Relaxed structures: Pnnm CaCl2(110) on F-43m InP(110)

2 cells of CaCl2(110) on 3 of InP(110), with [001] along [1-10]; the film is strained by +0.5% and −1.5% in the plane and −0.2% along its normal. The learned potential PET-MAD placed the film on the substrate, for up to three pairs of terminations. DFT then relaxed up to 6 Å on each side of the interface, with the rest of the substrate held and the rest of the film rigid, and the same atoms of each slab alone.

The interface (20 Ca, 40 Cl, 33 In and 33 P atoms), relaxed in r2SCAN+rVV10:
126
Lattice="4.162 0 0 0 17.658 0 0 0 57.6" pbc="T T F"
P 2.079 4.235 6.939
P 2.079 10.121 6.939
P 2.079 16.007 6.939
In 4.16 5.468 7.601
In 4.16 11.354 7.601
In 4.16 17.24 7.601
In 2.084 2.93 9.16
In 2.084 8.816 9.16
In 2.084 14.702 9.16
P 0.002 1.466 9.26
P 0.002 7.352 9.26
P 0.002 13.238 9.26
P 2.082 4.383 11.294
P 2.082 10.269 11.294
P 2.082 16.155 11.294
In 0.002 5.865 11.354
In 0.002 11.752 11.354
In 0.002 17.637 11.354
P 0 1.472 13.4
In 2.081 2.943 13.4
P 0 7.357 13.4
In 2.081 8.829 13.4
P 0 13.243 13.4
In 2.081 14.715 13.4
In 0 0 15.481
P 2.081 4.415 15.481
In 0 5.886 15.481
P 2.081 10.3 15.481
In 0 11.772 15.481
P 2.081 16.186 15.481
P 0 1.472 17.562
In 2.081 2.943 17.562
P 0 7.357 17.562
In 2.081 8.829 17.562
P 0 13.243 17.562
In 2.081 14.715 17.562
In 0 0 19.643
P 2.081 4.415 19.643
In 0 5.886 19.643
P 2.081 10.3 19.643
In 0 11.772 19.643
P 2.081 16.186 19.643
P 0 1.472 21.724
In 2.081 2.943 21.724
P 0 7.357 21.724
In 2.081 8.829 21.724
P 0 13.243 21.724
In 2.081 14.715 21.724
P 2.076 4.411 23.813
In 4.154 5.861 23.76
P 2.079 10.289 23.828
In 0.002 11.774 23.794
In 0.007 17.604 23.755
P 2.089 16.116 23.872
P 0.018 1.554 25.744
P 4.109 7.358 25.824
In 2.095 2.983 25.945
In 2.03 8.808 25.925
P 0.039 13.181 25.922
In 2.125 14.685 26.063
In 0.054 17.467 27.521
In 4.123 5.675 27.672
In 4.113 11.35 27.683
P 2.028 4.34 28.122
P 2.142 16.187 28.134
P 2.051 9.977 28.182
Cl 3.562 1.648 29.542
Cl 3.389 13.061 29.542
Cl 0.407 6.844 30.159
Ca 1.356 3.235 30.822
Ca 2.544 8.495 30.915
Ca 1.241 12.735 31.296
Ca 3.243 17.073 31.279
Cl 1.137 15.361 31.364
Cl 0.512 10.117 31.538
Cl 1.236 0.961 32.162
Cl 3.384 4.052 32.467
Cl 3.275 12.921 32.986
Cl 3.038 7.855 33.691
Cl 3.178 16.499 33.96
Cl 1.07 1.981 35.258
Cl 1.07 10.81 35.258
Ca 3.153 3.708 35.588
Ca 1.072 8.123 35.588
Ca 3.153 12.537 35.588
Ca 1.072 16.952 35.588
Cl 1.073 5.436 35.919
Cl 1.073 14.265 35.919
Cl 3.152 8.382 37.355
Cl 3.152 17.211 37.355
Cl 3.153 3.266 38.288
Cl 3.153 12.095 38.288
Cl 1.07 6.209 39.725
Cl 1.07 15.038 39.725
Ca 1.072 3.522 40.055
Ca 3.153 7.936 40.055
Ca 1.072 12.351 40.055
Ca 3.153 16.765 40.055
Cl 1.073 0.836 40.386
Cl 1.073 9.665 40.386
Cl 3.152 3.781 41.822
Cl 3.152 12.61 41.822
Cl 3.153 7.494 42.755
Cl 3.153 16.323 42.755
Cl 1.07 1.608 44.192
Cl 1.07 10.437 44.192
Ca 3.153 3.335 44.522
Ca 1.072 7.75 44.522
Ca 3.153 12.164 44.522
Ca 1.072 16.579 44.522
Cl 1.073 5.064 44.853
Cl 1.073 13.893 44.853
Cl 3.152 8.145 46.252
Cl 3.152 16.974 46.252
Cl 3.151 2.862 47.234
Cl 3.151 11.691 47.234
Cl 1.071 6.037 48.521
Cl 1.071 14.866 48.521
Ca 3.151 7.73 48.883
Ca 3.151 16.559 48.883
Ca 1.069 3.3 49.068
Ca 1.069 12.129 49.068
Cl 1.073 0.514 49.626
Cl 1.073 9.343 49.626
Cl 3.15 3.787 50.662
Cl 3.15 12.616 50.662

The strained slab of Pnnm CaCl2(110) alone (20 Ca and 40 Cl atoms), relaxed in r2SCAN+rVV10:
60
Lattice="4.162 0 0 0 17.658 0 0 0 34.56" pbc="T T F"
Cl 3.161 3.345 6.67
Cl 3.163 12.105 6.692
Cl 1.08 15.386 7.747
Cl 1.08 6.58 7.762
Ca 1.079 3.788 8.262
Ca 1.082 12.603 8.272
Ca 3.162 8.204 8.468
Ca 3.16 17.012 8.457
Cl 1.08 1.051 8.788
Cl 1.081 9.886 8.858
Cl 3.161 4.167 10.113
Cl 3.161 13.02 10.115
Cl 3.161 7.754 11.09
Cl 3.161 16.607 11.084
Cl 1.079 1.991 12.489
Cl 1.079 10.82 12.489
Ca 3.161 3.718 12.819
Ca 1.08 8.133 12.82
Ca 3.161 12.547 12.819
Ca 1.08 16.962 12.82
Cl 1.082 5.446 13.151
Cl 1.082 14.275 13.151
Cl 3.161 8.392 14.586
Cl 3.161 17.221 14.586
Cl 3.161 3.276 15.52
Cl 3.161 12.105 15.52
Cl 1.079 6.219 16.956
Cl 1.079 15.048 16.956
Ca 1.08 3.531 17.287
Ca 3.161 7.946 17.286
Ca 1.08 12.361 17.287
Ca 3.161 16.775 17.286
Cl 1.082 0.845 17.618
Cl 1.082 9.674 17.618
Cl 3.161 3.791 19.053
Cl 3.161 12.62 19.053
Cl 3.161 7.504 19.987
Cl 3.161 16.333 19.987
Cl 1.079 1.618 21.423
Cl 1.079 10.447 21.423
Ca 3.161 3.345 21.753
Ca 1.08 7.76 21.753
Ca 3.161 12.174 21.753
Ca 1.08 16.589 21.753
Cl 1.082 5.073 22.085
Cl 1.082 13.902 22.085
Cl 3.161 8.155 23.484
Cl 3.161 16.984 23.484
Cl 3.159 2.872 24.466
Cl 3.159 11.701 24.466
Cl 1.08 6.047 25.753
Cl 1.08 14.876 25.753
Ca 3.16 7.74 26.115
Ca 3.16 16.569 26.115
Ca 1.077 3.31 26.299
Ca 1.077 12.139 26.299
Cl 1.081 0.524 26.857
Cl 1.081 9.353 26.857
Cl 3.158 3.796 27.894
Cl 3.158 12.625 27.894
